Relaxed point defects in Zn2SiO4 (Pnma)

Each is one defect in a periodic cell, named by the atoms that it adds and removes. Nearby atoms may have rearranged, and its site needn't be the most stable one. Unless it was free, the lattice is the bulk crystal's, which may come from another functional.

Cr in place of one Zn atom (CrO64Si16Zn31, charge +3, atomic moments summing to 0.9 μB), relaxed in r2SCAN:
112
Lattice="0 -6.6572 -10.1281 0 6.6572 -10.1281 10.2786 -6.6572 0" pbc="T T T"
Si 9.316 -5.056 -18.602
Zn 6.792 -3.359 -18.621
O 1.195 -1.508 -18.507
O 9.2 -5.012 -16.988
Zn 3.596 -3.335 -16.873
Si 0.955 -1.605 -16.819
O 6.847 -3.002 -16.696
Zn 3.591 -0.014 -16.7
O 4.55 -1.661 -16.564
O 9.661 -8.304 -16.464
O 1.704 -2.953 -16.329
O 1.68 -0.271 -16.247
Zn 8.699 -3.333 -16.072
Si 6.117 -1.672 -16.09
Zn 8.661 -6.657 -16.049
O 4.015 -4.995 -15.954
O 6.279 -1.673 -14.467
Zn 1.604 -3.32 -14.374
Si 4.213 -4.983 -14.337
Zn 1.589 0.044 -14.28
O 8.636 -6.316 -14.132
O 8.609 -3.653 -14.145
O 0.642 1.712 -13.958
O 5.77 -4.997 -13.863
O 3.466 -3.648 -13.758
O 3.462 -6.304 -13.72
O 3.473 0.346 -13.731
Zn 6.732 -0.005 -13.554
Zn 6.773 -6.651 -13.527
Si 9.349 -4.972 -13.525
Zn 6.744 -3.33 -13.546
O 1.149 -1.662 -13.431
Zn 3.697 -6.663 -11.855
O 9.137 -4.978 -11.909
Zn 3.496 -3.319 -11.843
Si 0.923 -1.666 -11.811
Zn 3.542 -0.014 -11.798
Si 0.921 4.957 -11.724
O 6.821 -9.663 -11.61
O 6.8 -6.983 -11.597
O 6.79 -3.016 -11.615
O 6.769 -0.354 -11.62
O 4.517 -8.331 -11.405
O 9.637 -8.309 -11.368
O 4.479 -1.691 -11.447
O 9.649 -1.657 -11.289
O 1.626 -3.026 -11.209
O 1.675 -0.353 -11.192
O 1.691 3.658 -11.144
Zn 8.69 -9.98 -11.035
Si 6.103 -8.333 -10.995
O 1.701 -7.036 -10.966
Zn 8.679 -6.647 -10.996
Zn 8.635 -3.337 -10.98
Si 6.049 -1.691 -11.009
Zn 8.604 -0.001 -11.031
O 3.92 -5.002 -10.866
O 4.003 1.654 -10.883
O 6.316 -8.341 -9.378
O 6.251 -1.702 -9.388
Si 4.17 -4.96 -9.265
Zn 1.629 -3.235 -9.293
Zn 1.599 0.012 -9.271
Si 4.223 1.659 -9.266
Zn 1.653 3.251 -9.254
Cr 1.641 -6.636 -9.231
O 8.707 -10.352 -9.101
O 8.618 -6.321 -9.069
O 8.59 -3.656 -9.054
O 8.607 0.279 -9.08
O 0.679 -5.158 -8.919
O 0.624 1.674 -8.901
O 5.697 -5.051 -8.769
O 5.791 1.652 -8.825
O 3.315 -6.317 -8.667
O 3.464 0.344 -8.66
O 3.499 3.011 -8.672
O 3.411 -3.683 -8.623
Zn 6.778 -6.676 -8.462
Si 9.332 -4.986 -8.458
Zn 6.715 -0.038 -8.475
Zn 6.726 -3.359 -8.446
O 1.127 -1.654 -8.329
O 9.148 -4.984 -6.838
Zn 3.537 -3.298 -6.688
Si 0.937 -1.65 -6.706
Zn 3.545 0.001 -6.741
O 6.832 -6.98 -6.537
O 6.808 -3 -6.527
O 6.819 -0.33 -6.542
O 4.518 -1.652 -6.389
O 9.656 -8.314 -6.252
O 1.674 -2.975 -6.092
O 1.68 -0.318 -6.119
Zn 8.687 -6.649 -5.927
Zn 8.678 -3.317 -5.934
Si 6.085 -1.659 -5.935
O 4.02 -4.969 -5.807
O 6.283 -1.651 -4.313
Si 4.211 -4.97 -4.179
Zn 1.612 -3.281 -4.16
Zn 1.602 0.039 -4.21
O 8.607 -6.317 -4
O 8.617 -3.646 -4.002
O 0.632 1.688 -3.869
O 5.776 -4.985 -3.735
O 3.477 -3.637 -3.586
Si 9.345 -4.984 -3.408
Zn 6.748 -3.323 -3.415
O 1.215 -1.587 -3.181
O 9.171 -5.006 -1.783
Zn 3.566 -3.34 -1.661

Cr in place of one Zn atom (CrO64Si16Zn31, charge +2, atomic moments summing to 1.8 μB), loosely relaxed in HSE06:
112
Lattice="0 -6.6572 -10.1281 0 6.6572 -10.1281 10.2786 -6.6572 0" pbc="T T T"
Si 9.313 -5.06 -18.611
Zn 6.792 -3.356 -18.621
O 1.207 -1.492 -18.502
O 9.203 -5.013 -17.003
Zn 3.602 -3.339 -16.862
Si 0.959 -1.604 -16.816
O 6.849 -3.001 -16.695
Zn 3.593 -0.011 -16.698
O 4.557 -1.66 -16.568
O 9.67 -8.307 -16.47
O 1.708 -2.948 -16.332
O 1.681 -0.272 -16.252
Zn 8.666 -6.657 -16.051
Zn 8.705 -3.332 -16.07
Si 6.121 -1.672 -16.096
O 4.014 -4.996 -15.939
O 6.277 -1.674 -14.478
Zn 1.6 -3.319 -14.37
Si 4.207 -4.983 -14.325
Zn 1.585 0.048 -14.276
O 8.631 -6.313 -14.134
O 8.61 -3.651 -14.143
O 0.631 1.712 -13.964
O 5.758 -4.995 -13.857
O 3.461 -3.65 -13.754
O 3.457 -6.303 -13.716
O 3.468 0.347 -13.73
Zn 6.728 -0.003 -13.556
Zn 6.766 -6.649 -13.539
Si 9.342 -4.972 -13.536
Zn 6.744 -3.33 -13.545
O 1.151 -1.661 -13.419
Zn 3.686 -6.665 -11.851
O 9.14 -4.975 -11.92
Zn 3.501 -3.317 -11.838
Si 0.928 -1.663 -11.802
Zn 3.546 -0.012 -11.794
Si 0.934 4.958 -11.708
O 6.822 -9.66 -11.608
O 6.798 -6.985 -11.602
O 6.797 -3.013 -11.61
O 6.773 -0.355 -11.617
O 4.525 -8.328 -11.406
O 9.647 -8.307 -11.365
O 4.492 -1.691 -11.449
O 9.669 -1.649 -11.27
O 1.631 -3.021 -11.205
O 1.68 -0.355 -11.189
O 1.701 3.662 -11.134
Zn 8.695 -9.979 -11.047
Si 6.107 -8.332 -11.003
Zn 8.676 -6.645 -11.013
Zn 8.644 -3.331 -10.987
Si 6.056 -1.691 -11.014
Zn 8.608 0.003 -11.046
O 1.718 -7.043 -10.938
O 3.905 -5.005 -10.852
O 4.01 1.655 -10.87
O 6.314 -8.343 -9.389
O 6.252 -1.702 -9.396
Si 4.157 -4.961 -9.257
Zn 1.614 -3.24 -9.288
Zn 1.6 0.012 -9.264
Si 4.224 1.658 -9.257
Cr 1.633 -6.633 -9.227
Zn 1.653 3.256 -9.238
O 8.706 -10.36 -9.105
O 8.612 -6.315 -9.079
O 8.584 -3.66 -9.059
O 8.614 0.276 -9.087
O 0.678 -5.172 -8.925
O 0.617 1.677 -8.903
O 5.681 -5.055 -8.77
O 5.789 1.652 -8.822
O 3.29 -6.311 -8.661
O 3.465 0.347 -8.658
O 3.503 3.007 -8.666
O 3.401 -3.689 -8.617
Zn 6.778 -6.682 -8.468
Si 9.328 -4.986 -8.469
Zn 6.719 -3.361 -8.453
Zn 6.716 -0.042 -8.478
O 1.124 -1.657 -8.324
O 9.143 -4.986 -6.854
Zn 3.532 -3.293 -6.677
Si 0.938 -1.651 -6.701
Zn 3.544 -0.001 -6.734
O 6.831 -6.984 -6.542
O 6.81 -3 -6.535
O 6.826 -0.337 -6.548
O 4.529 -1.654 -6.396
O 9.661 -8.312 -6.255
O 1.668 -2.977 -6.096
O 1.679 -0.323 -6.122
Zn 8.688 -6.647 -5.926
Zn 8.675 -3.321 -5.939
Si 6.089 -1.661 -5.946
O 4.02 -4.969 -5.795
O 6.284 -1.652 -4.329
Si 4.207 -4.972 -4.17
Zn 1.607 -3.281 -4.16
Zn 1.597 0.038 -4.213
O 8.606 -6.318 -3.996
O 8.617 -3.647 -4.006
O 0.624 1.688 -3.877
O 5.765 -4.983 -3.732
O 3.472 -3.64 -3.584
Si 9.342 -4.984 -3.422
Zn 6.748 -3.323 -3.419
O 1.222 -1.585 -3.161
O 9.178 -5.004 -1.796
Zn 3.575 -3.343 -1.657

Cr in place of one Zn atom (CrO64Si16Zn31, charge +1, atomic moments summing to 2.7 μB), loosely relaxed in HSE06:
112
Lattice="0 -6.6572 -10.1281 0 6.6572 -10.1281 10.2786 -6.6572 0" pbc="T T T"
O 8.738 -6.341 -19.214
Zn 6.739 -3.339 -18.611
O 1.205 -1.706 -18.491
O 9.174 -4.978 -17.007
Zn 3.586 -3.351 -16.843
Si 0.959 -1.703 -16.848
O 6.818 -2.996 -16.682
O 4.533 -1.657 -16.55
O 9.673 -8.346 -16.453
O 1.652 -0.315 -16.337
O 1.715 -2.995 -16.246
Zn 8.71 -6.66 -16.078
Zn 8.682 -3.318 -16.064
Si 6.095 -1.664 -16.084
O 4.011 -5.009 -15.909
O 6.27 -1.667 -14.466
Zn 1.584 0.033 -14.356
Si 4.204 -4.995 -14.291
Zn 1.613 -3.328 -14.307
O 8.629 -6.315 -14.156
O 8.606 -3.652 -14.139
O 0.628 1.698 -14.001
O 5.764 -5.001 -13.852
O 3.453 0.337 -13.75
O 3.449 -6.299 -13.666
O 3.483 -3.648 -13.723
Si 9.344 -4.98 -13.552
Zn 6.766 -6.655 -13.542
Zn 6.739 -3.333 -13.544
Zn 6.734 0.001 -13.547
O 1.143 -1.639 -13.43
O 9.147 -4.993 -11.935
Zn 3.543 -6.665 -11.759
Zn 3.544 -3.306 -11.803
Si 0.941 -1.64 -11.811
Zn 3.544 -0.002 -11.813
Si 0.955 4.953 -11.693
O 6.803 -9.651 -11.616
O 6.806 -6.988 -11.607
O 6.808 -3.004 -11.613
O 6.821 -0.341 -11.61
O 4.509 -8.318 -11.436
O 9.66 -8.308 -11.364
O 4.525 -1.658 -11.445
O 9.673 -1.678 -11.278
O 1.67 -2.975 -11.217
O 1.68 -0.322 -11.201
O 1.696 3.614 -11.164
Zn 8.675 -9.964 -11.04
Si 6.082 -8.321 -11.016
Zn 8.676 -6.654 -11.01
Zn 8.66 -3.346 -10.997
Si 6.09 -1.671 -11.013
Zn 8.672 -0.003 -11.042
O 1.683 -7.068 -10.937
O 4.03 1.648 -10.871
O 3.938 -4.985 -10.846
O 6.267 -8.331 -9.397
O 6.312 -1.682 -9.399
Zn 1.63 -3.223 -9.286
Zn 1.616 0.007 -9.27
Si 4.242 1.631 -9.255
Zn 1.663 3.232 -9.253
Si 4.137 -4.955 -9.239
O 8.615 -10.316 -9.102
Cr 1.492 -6.637 -9.118
O 8.595 -6.334 -9.077
O 8.579 -3.685 -9.069
O 0.679 -4.933 -8.917
O 0.61 1.646 -8.915
O 5.678 -5.048 -8.763
O 5.81 1.627 -8.825
O 3.482 0.32 -8.659
O 3.27 -6.244 -8.639
O 3.458 -3.611 -8.643
O 3.523 2.968 -8.647
Si 9.356 -11.612 -8.491
Zn 6.746 -6.675 -8.473
Si 9.325 -5.008 -8.477
Zn 6.71 -3.371 -8.47
Zn 6.815 -0.024 -8.493
O 1.131 -1.631 -8.313
O 9.141 -5 -6.859
Zn 3.57 -6.659 -6.673
Zn 3.539 -3.29 -6.699
Si 0.945 -1.641 -6.693
Zn 3.544 0.001 -6.725
O 6.863 -0.349 -6.567
O 6.817 -6.986 -6.541
O 6.803 -3.01 -6.548
O 4.539 -1.646 -6.393
O 9.663 -8.313 -6.25
O 1.68 -2.966 -6.093
O 1.681 -0.315 -6.102
Si 6.103 -1.659 -5.961
Zn 8.678 -6.656 -5.928
Zn 8.663 -3.339 -5.945
O 3.996 -4.977 -5.811
O 6.3 -1.655 -4.344
Si 4.195 -4.984 -4.191
Zn 1.607 -3.281 -4.155
Zn 1.603 0.027 -4.185
O 8.608 -6.321 -3.996
O 8.603 -3.656 -4.011
O 0.622 1.681 -3.851
O 5.755 -4.994 -3.75
O 3.473 -3.654 -3.59
Si 9.335 -4.983 -3.417
Zn 6.732 -3.327 -3.423
O 1.212 -1.603 -3.163
O 9.158 -4.988 -1.795
Zn 3.573 -3.344 -1.658

Cr in place of one Zn atom (CrO64Si16Zn31, atomic moments summing to 3.5 μB), loosely relaxed in HSE06:
112
Lattice="0 -6.6572 -10.1281 0 6.6572 -10.1281 10.2786 -6.6572 0" pbc="T T T"
O 8.67 -6.295 -19.218
Zn 6.689 -3.316 -18.598
O 1.219 -1.772 -18.441
O 9.163 -4.968 -17.016
Zn 3.548 -3.35 -16.838
Si 0.971 -1.725 -16.831
O 6.81 -3.001 -16.666
O 4.522 -1.679 -16.504
O 9.676 -8.345 -16.433
O 1.668 -0.351 -16.288
O 1.699 -3.026 -16.195
Zn 8.722 -6.658 -16.101
Zn 8.68 -3.32 -16.068
Si 6.085 -1.671 -16.067
O 4.007 -5.012 -15.907
O 6.283 -1.667 -14.451
Si 4.197 -5.007 -14.288
Zn 1.617 -3.341 -14.27
Zn 1.596 0.007 -14.349
O 8.617 -6.329 -14.168
O 8.6 -3.669 -14.142
O 0.62 1.668 -14.007
O 5.763 -5.008 -13.86
O 3.447 -6.316 -13.675
O 3.49 -3.66 -13.702
O 3.459 0.334 -13.729
Si 9.337 -5.001 -13.56
Zn 6.758 -6.661 -13.543
Zn 6.735 -3.341 -13.538
Zn 6.742 0.003 -13.535
O 1.131 -1.648 -13.413
O 9.135 -5.012 -11.943
Zn 3.569 -3.326 -11.773
Si 0.944 -1.646 -11.796
Zn 3.539 0 -11.798
Zn 3.463 -6.656 -11.734
O 6.786 -9.64 -11.611
O 6.808 -6.989 -11.609
O 6.798 -3.005 -11.607
O 6.827 -0.336 -11.607
O 4.493 -8.304 -11.448
O 4.527 -1.65 -11.442
O 9.629 -1.698 -11.355
O 9.663 -8.319 -11.345
O 1.594 -7.006 -11.156
O 1.698 -2.966 -11.212
O 1.671 -0.316 -11.198
O 1.662 3.643 -11.206
Zn 8.654 -9.966 -11.016
Si 6.058 -8.307 -11.015
Zn 8.672 -6.667 -11.001
Zn 8.658 -3.357 -11.011
Si 6.093 -1.662 -11.012
Zn 8.698 -0.007 -11.022
O 4.003 1.662 -10.866
O 3.974 -4.995 -10.835
O 6.241 -8.309 -9.396
O 6.309 -1.66 -9.398
Zn 1.652 -3.252 -9.277
Zn 1.608 0.007 -9.266
Si 4.214 1.642 -9.25
Zn 1.633 3.266 -9.287
Si 4.184 -4.982 -9.218
O 8.541 -10.277 -9.084
Cr 1.434 -6.638 -9.142
O 8.591 -6.334 -9.073
O 8.601 -3.677 -9.079
O 0.597 -4.849 -8.992
O 0.611 1.645 -8.932
O 5.756 -4.989 -8.802
O 5.776 1.642 -8.813
O 3.496 -3.613 -8.654
O 3.476 0.316 -8.659
O 3.434 -6.271 -8.586
O 3.49 2.968 -8.642
Si 9.326 -11.572 -8.509
Zn 6.725 -6.653 -8.469
Si 9.33 -5.006 -8.484
Zn 6.738 -3.335 -8.475
Zn 6.793 0.003 -8.486
O 1.139 -1.633 -8.324
O 9.142 -5 -6.866
Zn 3.565 -6.667 -6.696
Zn 3.554 -3.315 -6.716
Si 0.95 -1.65 -6.707
Zn 3.542 -0.004 -6.721
O 6.854 -0.342 -6.56
O 6.81 -6.998 -6.538
O 6.819 -3 -6.546
O 4.542 -1.653 -6.396
O 9.667 -8.318 -6.263
O 1.687 -2.982 -6.125
O 1.681 -0.325 -6.106
Si 6.105 -1.658 -5.958
Zn 8.677 -6.661 -5.938
Zn 8.68 -3.334 -5.944
O 4.005 -4.983 -5.794
O 6.292 -1.661 -4.341
Si 4.196 -4.989 -4.179
Zn 1.605 -3.326 -4.195
Zn 1.596 0.004 -4.177
O 8.604 -6.319 -4.009
O 8.6 -3.659 -4.012
O 0.616 1.666 -3.839
O 5.756 -4.995 -3.732
O 3.468 -3.659 -3.585
Si 9.329 -4.987 -3.414
Zn 6.733 -3.327 -3.413
O 1.129 -1.67 -3.273
O 9.122 -4.98 -1.798
Zn 3.542 -3.32 -1.658
Si 0.917 -1.684 -1.658

Cr in place of one Zn atom (CrO64Si16Zn31, charge +4, atomic moments summing to 3.6 μB), relaxed in HSE06:
112
Lattice="0 -6.6572 -10.1281 0 6.6572 -10.1281 10.2786 -6.6572 0" pbc="T T T"
Si 9.316 -5.064 -18.594
O 1.177 -1.494 -18.496
O 9.191 -5.012 -16.991
Zn 3.579 -3.319 -16.826
Si 0.945 -1.598 -16.812
O 6.828 -3.018 -16.697
Zn 3.578 -0.01 -16.699
O 4.545 -1.659 -16.555
O 9.656 -8.303 -16.447
O 1.682 -2.954 -16.336
O 1.671 -0.277 -16.239
Si 6.113 -1.672 -16.106
Zn 8.651 -6.644 -16.036
O 4.021 -4.999 -15.962
Zn 8.696 -3.344 -16.049
O 6.315 -1.666 -14.491
Zn 1.661 -3.293 -14.378
Si 4.233 -4.984 -14.345
Zn 1.564 0.049 -14.277
O 8.642 -6.317 -14.126
O 8.621 -3.647 -14.129
O 0.634 1.712 -13.954
O 5.782 -4.995 -13.886
O 3.493 -3.651 -13.765
O 3.499 -6.308 -13.725
O 3.453 0.346 -13.712
Zn 6.777 -6.642 -13.542
Si 9.348 -4.973 -13.525
Zn 6.754 -3.336 -13.548
Zn 6.618 -0.011 -13.542
O 1.145 -1.667 -13.418
Zn 3.722 -6.654 -11.854
O 9.148 -4.979 -11.911
Zn 3.503 -3.335 -11.842
Si 0.934 -1.668 -11.801
Zn 3.523 -0.068 -11.813
Si 0.942 4.958 -11.701
O 6.835 -9.669 -11.623
O 6.798 -6.992 -11.611
O 6.797 -3.013 -11.618
O 6.78 -0.353 -11.626
O 4.498 -1.697 -11.469
O 4.535 -8.337 -11.419
O 9.651 -8.313 -11.37
O 9.672 -1.656 -11.281
O 1.634 -3.023 -11.203
O 1.686 -0.357 -11.174
O 1.709 3.66 -11.115
Zn 8.696 -9.963 -11.01
Si 6.115 -8.338 -11.014
Zn 8.673 -6.646 -11.024
Zn 8.641 -3.339 -10.999
Si 6.058 -1.696 -11.026
Zn 8.607 -0.028 -11.01
O 1.713 -7.043 -10.939
O 3.903 -5.007 -10.852
O 4.087 1.65 -10.851
O 6.313 -8.354 -9.401
O 6.234 -1.699 -9.406
Si 4.145 -4.963 -9.257
Zn 1.622 -3.231 -9.286
Cr 1.635 -6.632 -9.224
Zn 1.536 -0.005 -9.248
Si 4.158 1.66 -9.202
Zn 1.595 3.293 -9.208
O 8.698 -10.368 -9.096
O 8.606 -6.322 -9.087
O 8.574 -3.653 -9.065
O 8.595 0.284 -9.076
O 0.665 -5.173 -8.921
O 5.774 1.65 -8.906
O 0.606 1.681 -8.929
O 5.669 -5.057 -8.773
O 3.29 -6.315 -8.657
O 3.475 3.012 -8.653
O 3.397 -3.687 -8.616
O 3.438 0.338 -8.649
Zn 6.836 -9.965 -8.48
Zn 6.755 -6.672 -8.502
Si 9.316 -4.985 -8.497
Zn 6.693 -3.375 -8.485
Zn 6.742 -0.093 -8.472
O 1.092 -1.662 -8.314
O 9.155 -4.984 -6.875
Zn 3.513 -3.299 -6.681
Si 0.922 -1.653 -6.69
Zn 3.516 -0.02 -6.701
O 6.819 -6.994 -6.574
O 6.794 -2.99 -6.564
O 6.801 -0.32 -6.554
O 4.512 -1.655 -6.383
O 9.647 -8.313 -6.222
Zn 8.66 -3.304 -6.065
O 1.655 -2.971 -6.085
O 1.652 -0.313 -6.119
Zn 8.674 -6.659 -6.047
Si 6.077 -1.659 -5.957
O 3.99 -4.969 -5.787
O 6.319 -1.658 -4.345
Si 4.168 -4.971 -4.168
Zn 1.586 -3.281 -4.158
Zn 1.664 0.015 -4.21
O 8.526 -6.151 -4.079
O 8.542 -3.808 -4.083
O 0.676 1.689 -3.845
O 5.728 -4.984 -3.717
O 3.454 -3.64 -3.565
Si 9.439 -4.983 -3.351
Zn 6.647 -3.316 -3.41
O 1.22 -1.58 -3.155
O 9.205 -5.014 -1.766
Zn 3.546 -3.297 -1.666

Cr in place of one Zn atom (CrO64Si16Zn31, charge -1, atomic moments summing to 3.9 μB), relaxed in HSE06:
112
Lattice="0 -6.6572 -10.1281 0 6.6572 -10.1281 10.2786 -6.6572 0" pbc="T T T"
O 8.67 -6.29 -19.2
Zn 6.675 -3.315 -18.584
O 1.208 -1.785 -18.438
O 9.167 -4.959 -17
Zn 3.546 -3.344 -16.844
Si 0.967 -1.731 -16.829
O 6.805 -2.998 -16.651
O 4.52 -1.672 -16.511
O 9.675 -8.346 -16.42
O 1.672 -0.366 -16.277
O 1.694 -3.039 -16.201
Zn 8.725 -6.655 -16.094
Zn 8.677 -3.312 -16.056
Si 6.079 -1.666 -16.058
O 4.021 -5.007 -15.92
O 6.272 -1.663 -14.441
Si 4.204 -5.006 -14.3
Zn 1.615 -3.343 -14.274
Zn 1.6 0.003 -14.346
O 8.617 -6.328 -14.158
O 8.603 -3.667 -14.129
O 0.62 1.663 -14.003
O 5.767 -5.005 -13.862
O 3.46 -6.322 -13.697
O 3.491 -3.662 -13.714
O 3.466 0.331 -13.733
Si 9.339 -5 -13.551
Zn 6.755 -6.661 -13.537
Zn 6.735 -3.337 -13.53
Zn 6.744 0.003 -13.521
O 1.12 -1.652 -13.416
O 9.144 -5.013 -11.933
Zn 3.58 -3.323 -11.785
Si 0.947 -1.647 -11.798
Zn 3.545 0.002 -11.802
Zn 3.468 -6.653 -11.744
O 6.79 -9.642 -11.604
O 6.814 -6.99 -11.602
O 6.801 -3.003 -11.598
O 6.835 -0.334 -11.592
O 4.502 -8.305 -11.463
O 4.535 -1.647 -11.446
O 9.67 -8.323 -11.331
O 9.639 -1.697 -11.349
O 1.709 -2.962 -11.218
O 1.672 -0.312 -11.209
O 1.675 3.651 -11.217
Zn 8.658 -9.969 -11.002
Si 6.061 -8.309 -11.012
Zn 8.677 -6.67 -10.994
Zn 8.667 -3.353 -11.005
Si 6.097 -1.66 -11.002
Zn 8.713 -0.006 -11.008
O 3.998 -4.99 -10.856
O 4.01 1.664 -10.871
O 6.232 -8.31 -9.391
O 6.299 -1.663 -9.386
Zn 1.657 -3.243 -9.283
Zn 1.605 0.012 -9.275
Si 4.212 1.643 -9.254
Zn 1.632 3.269 -9.301
Si 4.177 -4.989 -9.236
O 8.526 -10.269 -9.069
Cr 1.365 -6.635 -9.114
O 8.592 -6.336 -9.064
O 8.593 -3.678 -9.072
O 0.58 -4.819 -9.001
O 0.606 1.648 -8.94
O 5.743 -5.005 -8.793
O 5.771 1.642 -8.807
O 3.496 -3.618 -8.664
O 3.471 0.316 -8.666
O 3.41 -6.28 -8.626
O 3.487 2.969 -8.649
Si 9.32 -11.56 -8.494
Zn 6.724 -6.659 -8.461
Si 9.328 -5.005 -8.479
Zn 6.723 -3.344 -8.471
Zn 6.79 0.002 -8.478
O 1.134 -1.626 -8.33
O 9.151 -5.001 -6.86
Zn 3.55 -6.664 -6.73
Zn 3.559 -3.319 -6.726
Si 0.951 -1.65 -6.712
Zn 3.545 -0.002 -6.726
O 6.812 -6.996 -6.527
O 6.815 -3.004 -6.539
O 6.852 -0.343 -6.548
O 4.542 -1.653 -6.398
O 9.67 -8.316 -6.262
O 1.689 -2.985 -6.138
O 1.683 -0.325 -6.111
Si 6.103 -1.662 -5.952
Zn 8.68 -6.66 -5.93
Zn 8.679 -3.337 -5.939
O 4.01 -4.991 -5.809
O 6.285 -1.664 -4.334
Si 4.2 -4.995 -4.192
Zn 1.604 -3.334 -4.207
Zn 1.6 -0.001 -4.176
O 8.607 -6.32 -4
O 8.604 -3.66 -4.006
O 0.618 1.662 -3.838
O 5.759 -4.996 -3.737
O 3.47 -3.664 -3.601
Si 9.333 -4.987 -3.406
Zn 6.735 -3.33 -3.407
O 1.114 -1.68 -3.292
O 9.128 -4.979 -1.791
Zn 3.549 -3.321 -1.672
Si 0.924 -1.678 -1.671
O 1.605 -0.335 -1.071
